Relaxed structures: P4/nmm LaOF(101) on P63/mmc InSe(0001)

1 cell of LaOF(101) on 2 of InSe(0001), with [010] along [11-20]; the film is strained by −0.8% and −1.5% in the plane and +1.3% along its normal. The learned potential PET-MAD placed the film on the substrate, for up to three pairs of terminations. DFT then relaxed up to 6 Å on each side of the interface, with the rest of the substrate held and the rest of the film rigid, and the same atoms of each slab alone.

The interface (12 F, 12 In, 12 La, 12 O and 12 Se atoms), relaxed in r2SCAN+rVV10:
60
Lattice="4.0256 0 0 0 6.9726 0 0 0 57.6" pbc="T T F"
Se 0.006 2.33 7.129
Se 2.019 5.816 7.129
In 2.019 1.17 8.398
In 0.006 4.656 8.398
In 2.013 1.162 11.196
In 0 4.648 11.196
Se 0 2.324 12.463
Se 2.013 5.81 12.463
Se 2.013 1.162 15.592
Se 0 4.648 15.592
In 0 2.324 16.86
In 2.013 5.81 16.86
In 0 2.324 19.651
In 2.013 5.81 19.651
Se 2.013 1.162 20.919
Se 0 4.648 20.919
Se 0 2.324 24.048
Se 2.013 5.81 24.048
In 2.013 1.163 25.318
In 0 4.651 25.305
In 2.013 1.158 28.11
In 0 4.665 28.088
Se 0 2.336 29.326
Se 2.013 5.807 29.358
O 2.013 1.206 31.989
F 0.001 4.625 32
La 0.001 2.173 32.706
La 2.013 5.992 32.911
O 0.001 0.038 33.66
F 2.014 3.504 33.697
F 0.001 2.372 35.281
O 2.014 5.861 35.299
La 0 6.877 36.044
La 2.013 3.69 36.273
F 2.013 1.219 37.016
O 0.001 4.71 37.01
F 0 0.083 38.672
O 2.013 3.564 38.676
La 0.001 4.575 39.413
La 2.013 1.407 39.642
O 0.001 2.417 40.38
F 2.013 5.898 40.386
O 2.013 1.271 42.046
F 0 4.762 42.041
La 0.001 2.282 42.782
La 2.013 6.086 43.011
O 0.001 0.123 43.749
F 2.013 3.605 43.755
F 0 2.469 45.411
O 2.013 5.95 45.415
La 4.024 6.965 46.151
La 2.012 3.787 46.385
F 2.015 1.316 47.15
O 0.001 4.795 47.13
F 0.001 0.184 48.72
O 2.013 3.646 48.756
La 4.024 4.663 49.512
La 2.014 1.523 49.737
O 0 2.49 50.441
F 2.014 6.025 50.427

The strained slab of P4/nmm LaOF(101) alone (12 F, 12 La and 12 O atoms), relaxed in r2SCAN+rVV10:
36
Lattice="4.0256 0 0 0 6.9726 0 0 0 32" pbc="T T F"
O 2.014 1.204 6.794
F 0.001 4.624 6.795
La 4.024 2.168 7.489
La 2.013 5.992 7.706
O 0.001 0.038 8.455
F 2.014 3.504 8.488
F 0.001 2.372 10.062
O 2.013 5.86 10.086
La 0 6.879 10.835
La 2.013 3.69 11.059
F 2.013 1.219 11.804
O 0.001 4.71 11.798
F 0 0.083 13.46
O 2.013 3.564 13.464
La 0.001 4.575 14.201
La 2.013 1.406 14.43
O 0.001 2.417 15.167
F 2.013 5.898 15.173
O 2.013 1.271 16.834
F 0 4.762 16.829
La 0.001 2.281 17.57
La 2.013 6.085 17.799
O 0.001 0.123 18.537
F 2.013 3.604 18.543
F 0 2.469 20.198
O 2.013 5.95 20.203
La 4.024 6.965 20.939
La 2.011 3.786 21.173
F 2.014 1.316 21.937
O 0.001 4.794 21.917
F 0.001 0.183 23.508
O 2.013 3.646 23.544
La 4.024 4.663 24.3
La 2.014 1.523 24.524
O 0 2.489 25.229
F 2.014 6.025 25.215
